Relaxed crystal structures

YBiCoO6 (P4/nmm), relaxed in r2SCAN+U+rVV10:
{"group": "P4/nmm", "origin": 2, "cell": {"a": 3.733, "c": 14.775}, "sites": [["Y", "2c", 0.25, 0.25, 0.1054], ["Bi", "2c", 0.25, 0.25, 0.412], ["Co", "2c", 0.25, 0.25, 0.761], ["O", "2a", 0.75, 0.25, 0], ["O", "2b", 0.75, 0.25, 0.5], ["O", "2c", 0.25, 0.25, 0.6448], ["O", "2c", 0.25, 0.25, 0.8846], ["O", "4f", 0.75, 0.25, 0.2156]]}

YBiCoO6 (P312), relaxed in r2SCAN+U+rVV10:
{"group": "P312", "cell": {"a": 5.167, "c": 4.834}, "sites": [["Y", "1a", 0, 0, 0], ["Co", "1d", "1/3", "2/3", 0.5], ["Bi", "1f", "2/3", "1/3", 0.5], ["O", "6l", 0.3407, -0.032, 0.2776]]}

YBiCoO6 (Pna21), relaxed in r2SCAN+U+rVV10:
{"group": "Pna2_1", "cell": {"a": 10.833, "b": 5.29, "c": 7.34}, "sites": [["Y", "4a", 0.0422, 0.5436, 0.25], ["Bi", "4a", 0.1518, 0.0579, -0.004], ["Co", "4a", 0.1313, 0.0553, 0.4997], ["O", "4a", 0.9721, 0.2395, 0.0443], ["O", "4a", 0.982, 0.2322, 0.4588], ["O", "4a", 0.2135, 0.4212, 0.0564], ["O", "4a", 0.1978, 0.3595, 0.4174], ["O", "4a", 0.1421, 0.9214, 0.2673], ["O", "4a", 0.8787, 0.8085, 0.2306]]}

YBiO4 (P2/c), no spin, relaxed in r2SCAN+U+rVV10:
{"group": "P2/c", "cell": {"a": 5.228, "b": 5.476, "c": 5.456, "beta": 93.37}, "sites": [["Y", "2f", 0.5, 0.7379, 0.25], ["Bi", "2e", 0, 0.2228, 0.25], ["O", "4g", 0.2489, 0.9524, 0.5294], ["O", "4g", 0.2543, 0.4449, 0.4347]]}

YBiCoO6 (P-1), relaxed in r2SCAN+U+rVV10:
{"group": "P-1", "cell": {"a": 5.082, "b": 5.486, "c": 32.195, "alpha": 87.61, "beta": 88.74, "gamma": 91.27}, "sites": [["Y", "2i", 0.4939, 0.2396, 0.0421], ["Y", "2i", 0.4813, 0.718, 0.1296], ["Y", "2i", 0.4689, 0.1968, 0.215], ["Y", "2i", 0.4567, 0.676, 0.2997], ["Bi", "2i", 0.9935, 0.7388, 0.0447], ["Bi", "2i", 0.9817, 0.2187, 0.1271], ["Bi", "2i", 0.9689, 0.6968, 0.2151], ["Bi", "2i", 0.9564, 0.1754, 0.3029], ["Co", "2i", 0.7711, 0.3993, 0.4337], ["Co", "2i", 0.7702, 0.899, 0.4328], ["Co", "2i", 0.2704, 0.1496, 0.433], ["Co", "2i", 0.2703, 0.6489, 0.4337], ["O", "2i", 0.744, 0.5528, 0.0089], ["O", "2i", 0.2534, 0.9427, 0.0089], ["O", "2i", 0.2431, 0.524, 0.0773], ["O", "2i", 0.7346, -0.0623, 0.0773], ["O", "2i", 0.7325, 0.4341, 0.0944], ["O", "2i", 0.2403, 0.0193, 0.0944], ["O", "2i", 0.2295, 0.4079, 0.1627], ["O", "2i", 0.7234, 0.0118, 0.1627], ["O", "2i", 0.7167, 0.5039, 0.1811], ["O", "2i", 0.2308, 0.9066, 0.1811], ["O", "2i", 0.219, 0.4848, 0.2473], ["O", "2i", 0.709, -0.1073, 0.2472], ["O", "2i", 0.699, 0.3863, 0.2705], ["O", "2i", 0.2226, -0.0201, 0.2705], ["O", "2i", 0.1729, 0.4141, 0.3331], ["O", "2i", 0.7322, -0.0799, 0.3329], ["O", "2i", 0.4486, 0.4094, 0.4046], ["O", "2i", 0.4395, 0.9059, 0.4043], ["O", "2i", 0.9438, 0.1581, 0.4045], ["O", "2i", 0.9446, 0.6567, 0.4049], ["O", "2i", 0.099, 0.3895, 0.4621], ["O", "2i", 0.0954, 0.8921, 0.4617], ["O", "2i", 0.5962, 0.1398, 0.4616], ["O", "2i", 0.5972, 0.6417, 0.462]]}

YBiCoO6 (P-1), relaxed in r2SCAN+U+rVV10:
{"group": "P-1", "cell": {"a": 4.987, "b": 5.693, "c": 17.146, "alpha": 94, "beta": 81.09, "gamma": 90.34}, "sites": [["Y", "2i", 0.2096, 0.376, 0.3378], ["Y", "2i", 0.7662, 0.8934, 0.3281], ["Bi", "2i", 0.3493, -0.0702, 0.1715], ["Bi", "2i", 0.8035, 0.4439, 0.1963], ["Co", "2i", 0.2496, 0.1227, 0.4987], ["Co", "2i", 0.2537, 0.6256, 0.502], ["O", "2i", 0.1078, 1.0158, 0.0111], ["O", "2i", 0.9074, 0.5053, -0.0186], ["O", "2i", 0.5549, 0.2596, 0.1332], ["O", "2i", 0.7523, 0.7655, 0.1545], ["O", "2i", 0.1054, 0.641, 0.2506], ["O", "2i", 0.9791, 0.1718, 0.247], ["O", "2i", 0.4199, 0.0402, 0.2871], ["O", "2i", 0.5932, 0.543, 0.3042], ["O", "2i", 0.4386, 0.3603, 0.4436], ["O", "2i", 0.4549, 0.8637, 0.4436], ["O", "2i", 0.9455, 0.1153, 0.4363], ["O", "2i", 0.9545, 0.6164, 0.4407]]}

YCoSbO6 (P-1), relaxed in r2SCAN+U+rVV10:
{"group": "P-1", "cell": {"a": 4.945, "b": 5.58, "c": 14.382, "alpha": 90.95, "beta": 86.64, "gamma": 90.22}, "sites": [["Y", "2i", 0.1825, 0.416, 0.302], ["Y", "2i", 0.7134, 0.9165, 0.3006], ["Sb", "2i", 0.2324, -0.0066, 0.1383], ["Sb", "2i", 0.7223, 0.4956, 0.1385], ["Co", "2i", 0.2467, 0.1224, 0.4973], ["Co", "2i", 0.2542, 0.6243, 0.5037], ["O", "2i", 0.126, 0.9416, 0.0092], ["O", "2i", 0.8576, 0.5246, 0.0075], ["O", "2i", 0.3968, 0.3131, 0.1241], ["O", "2i", 0.5623, 0.8144, 0.1222], ["O", "2i", 0.0271, 0.7019, 0.1928], ["O", "2i", 0.91, 0.2018, 0.1885], ["O", "2i", 0.3058, 0.0371, 0.2719], ["O", "2i", 0.6029, 0.536, 0.272], ["O", "2i", 0.4171, 0.3708, 0.4319], ["O", "2i", 0.4403, 0.8678, 0.4343], ["O", "2i", 0.9225, 0.126, 0.4242], ["O", "2i", 0.9417, 0.627, 0.4286]]}

YBiCoO6 (P-1), relaxed in r2SCAN+U+rVV10:
{"group": "P-1", "cell": {"a": 4.981, "b": 5.735, "c": 14.916, "alpha": 91.51, "beta": 86.89, "gamma": 90.12}, "sites": [["Y", "2i", 0.1768, 0.4141, 0.3104], ["Y", "2i", 0.7099, 0.9148, 0.3096], ["Bi", "2i", 0.2257, 0.99, 0.1455], ["Bi", "2i", 0.7156, 0.4917, 0.1458], ["Co", "2i", 0.2472, 0.1232, 0.4973], ["Co", "2i", 0.2543, 0.6249, 0.5034], ["O", "2i", 0.116, 0.9383, 0.0099], ["O", "2i", 0.8639, 0.518, 0.0083], ["O", "2i", 0.3484, 0.3374, 0.1308], ["O", "2i", 0.5913, 0.8347, 0.1259], ["O", "2i", 0.0269, 0.7004, 0.2108], ["O", "2i", 0.8913, 0.1973, 0.2084], ["O", "2i", 0.3223, 0.0547, 0.2794], ["O", "2i", 0.5761, 0.5547, 0.2795], ["O", "2i", 0.4151, 0.37, 0.4354], ["O", "2i", 0.4365, 0.867, 0.4378], ["O", "2i", 0.9201, 0.123, 0.4287], ["O", "2i", 0.9383, 0.6244, 0.4323]]}

YBiCoO6 (P21/c), relaxed in r2SCAN+U+rVV10:
{"group": "P2_1/n", "cell": {"a": 5.589, "b": 5.282, "c": 14.922, "beta": 92.4}, "sites": [["Y", "4e", 0.2403, 0.7448, -0.0004], ["Bi", "4e", 0.3434, 0.3233, 0.1708], ["Co", "4e", 0.6882, 0.8297, 0.1661], ["O", "4e", 0.085, 0.4132, 0.0768], ["O", "4e", 0.925, 0.9176, 0.0903], ["O", "4e", 0.4572, 1.0312, 0.0884], ["O", "4e", 0.5714, 0.5443, 0.0893], ["O", "4e", 0.1232, 0.1831, 0.2667], ["O", "4e", 0.8574, 0.6595, 0.2567]]}

YBiCoO6 (P-1), relaxed in r2SCAN+U+rVV10:
{"group": "P-1", "cell": {"a": 5.099, "b": 5.668, "c": 31.726, "alpha": 88.87, "beta": 86.58, "gamma": 90.42}, "sites": [["Y", "2i", 0.8811, 0.2562, 0.1266], ["Y", "2i", 0.42, 0.7688, 0.1258], ["Y", "2i", 0.556, 0.4117, 0.3009], ["Y", "2i", 0.009, 0.8921, 0.3064], ["Bi", "2i", 0.9636, 0.7929, 0.0466], ["Bi", "2i", 0.448, 0.3246, 0.0463], ["Bi", "2i", 0.4682, 0.8163, 0.389], ["Bi", "2i", 0.0102, 0.31, 0.3757], ["Co", "2i", -0.0359, 0.9596, 0.2137], ["Co", "2i", -0.0311, 0.4605, 0.2162], ["Co", "2i", 0.465, 0.7125, 0.216], ["Co", "2i", 0.4607, 0.2108, 0.2137], ["O", "2i", 0.2176, 0.0913, 0.0184], ["O", "2i", 0.2745, 0.5974, 0.0037], ["O", "2i", 0.6722, 0.5312, 0.0873], ["O", "2i", 0.6203, 1.0566, 0.0821], ["O", "2i", 0.0898, 0.9487, 0.1057], ["O", "2i", 0.1813, 0.4733, 0.0906], ["O", "2i", 0.1386, 0.2176, 0.1842], ["O", "2i", 0.1512, 0.7099, 0.1856], ["O", "2i", 0.6404, 0.967, 0.1817], ["O", "2i", 0.65, 0.4673, 0.1837], ["O", "2i", 0.2712, 0.4793, 0.4098], ["O", "2i", 0.0777, 0.9733, 0.3967], ["O", "2i", 0.6965, 0.1241, 0.3468], ["O", "2i", 0.8157, 0.5931, 0.3487], ["O", "2i", 0.3616, 0.7318, 0.3281], ["O", "2i", 0.1904, 0.2361, 0.3191], ["O", "2i", 0.2935, 0.4594, 0.245], ["O", "2i", 0.2754, 0.9579, 0.2445], ["O", "2i", 0.7896, 0.7053, 0.2487], ["O", "2i", 0.7789, 0.2027, 0.246], ["O", "2i", 0.2617, 0.6569, 0.5004], ["O", "2i", 0.7593, 0.8259, 0.4857], ["O", "2i", 0.2528, 0.1114, 0.4782], ["O", "2i", 0.7313, 0.2877, 0.4632]]}

YBiCoO6 (P-1), relaxed in r2SCAN+U+rVV10:
{"group": "P-1", "cell": {"a": 5.192, "b": 5.5, "c": 15.243, "alpha": 83.1, "beta": 90.47, "gamma": 90.07}, "sites": [["Y", "2i", 0.1681, 0.9615, 0.1193], ["Y", "2i", 0.6664, 0.4569, 0.1192], ["Bi", "2i", 0.1574, 0.4078, 0.2842], ["Bi", "2i", 0.6655, 0.8999, 0.2841], ["Co", "2i", 0.2496, 0.1257, 0.4994], ["Co", "2i", 0.2497, 0.6258, 0.5005], ["O", "2i", 0.2526, 0.5902, 0.0363], ["O", "2i", 0.1073, 0.4017, 0.081], ["O", "2i", 0.751, 0.8873, 0.0365], ["O", "2i", 0.6033, 0.0432, 0.0813], ["O", "2i", 0.4128, 0.1842, 0.2158], ["O", "2i", 0.411, 0.6799, 0.2077], ["O", "2i", 0.9125, 0.1711, 0.2115], ["O", "2i", 0.9113, 0.6803, 0.2041], ["O", "2i", 0.4224, 0.4006, 0.4368], ["O", "2i", 0.4146, 0.892, 0.4379], ["O", "2i", 0.9156, 0.1483, 0.4368], ["O", "2i", 0.9193, 0.6425, 0.4372]]}

YBiCoO6 (P-1), relaxed in r2SCAN+U+rVV10:
{"group": "P-1", "cell": {"a": 5.072, "b": 5.572, "c": 33.835, "alpha": 82.6, "beta": 94.91, "gamma": 89.66}, "sites": [["Y", "2i", 0.4992, 0.2386, 0.0409], ["Y", "2i", 0.5038, 0.6347, 0.1234], ["Y", "2i", 0.0404, 0.582, 0.1986], ["Y", "2i", 0.5074, 0.0936, 0.1985], ["Bi", "2i", 1.0011, 0.7615, 0.0408], ["Bi", "2i", 0.9998, 0.1033, 0.123], ["Bi", "2i", 0.7876, 0.3843, 0.3719], ["Bi", "2i", 0.2852, -0.1607, 0.3714], ["Co", "2i", 0.1704, 0.5494, 0.285], ["Co", "2i", 0.1607, 0.0545, 0.2814], ["Co", "2i", 0.664, 0.3038, 0.2819], ["Co", "2i", 0.6683, 0.8032, 0.2844], ["O", "2i", 0.744, 0.5528, 0.0122], ["O", "2i", 0.2503, 0.9447, 0.0021], ["O", "2i", 0.253, 0.5068, 0.0712], ["O", "2i", 0.7482, 0.8802, 0.0796], ["O", "2i", 0.7346, 0.353, 0.0952], ["O", "2i", 0.2429, -0.0043, 0.0821], ["O", "2i", 0.2083, 0.3386, 0.1565], ["O", "2i", 0.7686, 0.9048, 0.1625], ["O", "2i", 0.6947, 0.4198, 0.1779], ["O", "2i", 0.263, 0.8465, 0.1615], ["O", "2i", 0.8113, 0.0715, 0.2534], ["O", "2i", 0.8314, 0.5806, 0.2557], ["O", "2i", 0.3093, 0.3279, 0.251], ["O", "2i", 0.3214, 0.8219, 0.2527], ["O", "2i", 0.5289, 0.5252, 0.3133], ["O", "2i", 0.4961, 0.0299, 0.3116], ["O", "2i", 1.0006, 0.2811, 0.3125], ["O", "2i", 0.0326, 0.7834, 0.3136], ["O", "2i", 0.6819, 0.7244, 0.3854], ["O", "2i", 0.1825, 0.4776, 0.3861], ["O", "2i", 0.3979, 0.2298, 0.4684], ["O", "2i", 0.5713, 0.3758, 0.4643], ["O", "2i", -0.111, 0.9244, 0.4611], ["O", "2i", 0.0625, 0.7738, 0.4624]]}

YBiCoO6 (Pbcn), relaxed in r2SCAN+U+rVV10:
{"group": "Pbcn", "cell": {"a": 5.001, "b": 18.09, "c": 4.892}, "sites": [["Y", "4c", 0, 0.0963, 0.25], ["Bi", "4c", 0, 0.2922, 0.25], ["Co", "4c", 0, 0.4592, 0.25], ["O", "8d", 0.2146, 0.4752, 0.5439], ["O", "8d", 0.2052, 0.384, 0.0956], ["O", "8d", 0.2106, 0.2046, 0.0751]]}
